Relaxed structures: P-6m2 MoP(10-10) on P42/mnm SnO2(110)

2 cells of MoP(10-10) on 1 of SnO2(110), with [0001] along [001]; the film is strained by +4.0% and +0.8% in the plane and −1.2% along its normal. The learned potential PET-MAD placed the film on the substrate, for up to three pairs of terminations. DFT then relaxed up to 6 Å on each side of the interface, with the rest of the substrate held and the rest of the film rigid, and the same atoms of each slab alone.

The interface (10 Mo, 24 O, 10 P and 12 Sn atoms), relaxed in r2SCAN+rVV10:
56
Lattice="3.2048 0 0 0 6.7203 0 0 0 46.08" pbc="T T F"
O 3.204 0 6.692
O 1.602 2.111 7.865
O 1.602 4.6 7.863
Sn 1.602 6.716 7.858
Sn 3.204 3.356 8.128
O 0.001 6.716 9.305
O 3.204 3.359 10.121
O 1.603 1.313 11.399
Sn 1.602 3.358 11.441
O 1.602 5.403 11.4
Sn 0 6.718 11.352
O 0 3.36 12.698
O 0 0 13.446
Sn 1.602 0 14.752
O 1.602 2.054 14.752
Sn 0 3.36 14.752
O 1.602 4.666 14.752
O 0 0 16.058
O 0 3.36 16.806
Sn 0 0 18.112
O 1.602 1.306 18.112
Sn 1.602 3.36 18.112
O 1.602 5.414 18.112
O 0 3.36 19.418
O 0 0 20.166
Sn 0 3.361 21.435
Sn 1.603 0.001 21.494
O 1.603 2.059 21.477
O 1.603 4.663 21.477
O 0 0.002 22.809
O 0 3.363 23.485
Sn 1.603 3.363 24.716
O 1.603 1.345 24.802
O 1.603 5.381 24.803
Sn 0.001 0.003 24.9
O 0.001 3.364 26.099
P 0.001 0.005 27.52
P 0.001 3.365 27.768
Mo 1.603 1.606 28.687
Mo 1.603 5.124 28.687
P 0.001 1.683 30.505
P 0.001 5.048 30.506
Mo 1.603 0.005 31.385
Mo 1.603 3.365 31.382
P 0.001 0.005 33.238
P 0.001 3.365 33.238
Mo 1.604 1.685 34.142
Mo 1.604 5.045 34.142
P 3.201 1.685 36.007
P 3.201 5.045 36.007
Mo 1.603 0.004 36.902
Mo 1.603 3.365 36.902
P 0 0.001 38.818
P 0 3.361 38.818
Mo 1.602 1.682 39.436
Mo 1.602 5.042 39.436

The strained slab of P-6m2 MoP(10-10) alone (10 Mo and 10 P atoms), relaxed in r2SCAN+rVV10:
20
Lattice="3.2048 0 0 0 6.7203 0 0 0 25.6" pbc="T T F"
P 0.003 0.013 6.979
P 0.004 3.373 6.982
Mo 1.606 1.69 7.958
Mo 1.606 5.056 7.958
P 0.004 1.693 9.768
P 0.004 5.053 9.768
Mo 1.606 0.013 10.653
Mo 1.606 3.373 10.655
P 0.004 0.013 12.502
P 0.004 3.373 12.502
Mo 1.606 1.693 13.406
Mo 1.606 5.053 13.406
P 3.204 1.693 15.271
P 3.204 5.053 15.271
Mo 1.605 0.012 16.166
Mo 1.605 3.372 16.166
P 0.003 0.009 18.082
P 0.003 3.369 18.082
Mo 1.605 1.69 18.701
Mo 1.605 5.05 18.701
